Relaxed structures: Si0.53125Ge0.46875/Si0.40625Ge0.59375 on Si0.25Ge0.75(001)

Each layer is strained to the substrate's lattice, and an alloy is one quasirandom cell.

A superlattice of the two layers (Ge50Si46), relaxed in r2SCAN:
96
Lattice="7.9139 0 0 0 7.9139 0 0 0 32.9884" pbc="T T T"
Ge 0.02 0.011 0.715
Ge 0.026 3.945 0.704
Si 3.932 3.983 0.681
Si 3.937 7.886 0.714
Si 2.005 0 2.076
Si 2.014 3.955 2.06
Ge 5.899 3.961 2.075
Ge 5.908 7.909 2.1
Si 2.02 1.983 3.39
Si 1.967 5.929 3.389
Si 5.897 1.985 3.45
Si 5.948 5.927 3.459
Ge 0.017 2.007 4.749
Si 0.019 5.907 4.749
Si 3.941 1.981 4.784
Ge 3.939 5.933 4.791
Si 3.926 0.03 6.133
Si 3.926 3.927 6.134
Si 0.032 3.985 6.128
Ge 0.032 7.883 6.128
Si 2.007 0.002 7.497
Ge 5.905 0.001 7.499
Si 1.982 3.957 7.473
Ge 5.933 3.957 7.473
Ge 1.958 1.985 8.857
Ge 5.955 1.986 8.918
Ge 2.021 5.93 8.855
Ge 5.894 5.929 8.917
Si 0.018 1.98 10.263
Ge 3.937 1.989 10.312
Ge 0.018 5.935 10.262
Si 3.938 5.927 10.309
Si 3.924 7.885 11.643
Ge 0.035 0.031 11.652
Ge 0.034 3.927 11.658
Si 3.926 3.988 11.669
Ge 5.902 0 13.015
Si 2.004 3.959 13.043
Ge 5.91 3.958 13.039
Si 2.012 7.913 13.028
Si 2.024 1.973 14.354
Si 5.896 1.968 14.396
Si 1.964 5.942 14.361
Si 5.954 5.947 14.394
Ge 0.012 1.946 15.699
Si 3.949 1.973 15.743
Ge 3.954 5.941 15.741
Si 0.007 5.968 15.708
Si 3.935 0.027 17.097
Si 3.957 3.93 17.078
Ge 0 3.984 17.069
Si 0.024 7.889 17.088
Si 1.98 7.912 18.427
Ge 5.937 0.019 18.454
Ge 5.909 3.936 18.476
Ge 2.006 3.959 18.46
Ge 1.972 1.941 19.834
Ge 2.012 5.974 19.847
Si 5.941 1.972 19.851
Ge 5.906 5.94 19.887
Ge 3.983 1.964 21.228
Ge 7.887 1.967 21.247
Ge 0.016 5.944 21.264
Si 3.944 5.948 21.261
Ge 3.928 3.977 22.627
Ge 7.909 0.002 22.704
Ge 0.027 3.952 22.67
Ge 3.959 7.891 22.659
Si 1.995 0.025 24.044
Si 1.991 3.93 24.047
Ge 5.922 3.988 24.053
Si 5.917 7.885 24.05
Ge 5.901 1.944 25.415
Si 2.013 1.974 25.388
Ge 2.008 5.939 25.393
Si 5.904 5.97 25.421
Ge 0.034 1.944 26.771
Si 3.924 1.971 26.784
Si 3.977 5.944 26.789
Ge 7.889 5.971 26.778
Si 3.93 0.003 28.121
Si 3.961 3.955 28.092
Si 0.024 0.001 28.183
Ge 7.905 3.957 28.158
Ge 5.915 0.029 29.51
Ge 5.883 3.928 29.536
Ge 2.025 3.969 29.502
Si 1.997 7.905 29.487
Ge 2.001 1.948 30.874
Si 5.909 1.971 30.919
Ge 5.891 5.943 30.935
Ge 2.024 5.969 30.908
Ge 3.97 1.964 32.334
Ge 7.897 1.974 32.255
Ge 0.009 5.94 32.292
Si 3.948 5.948 32.346
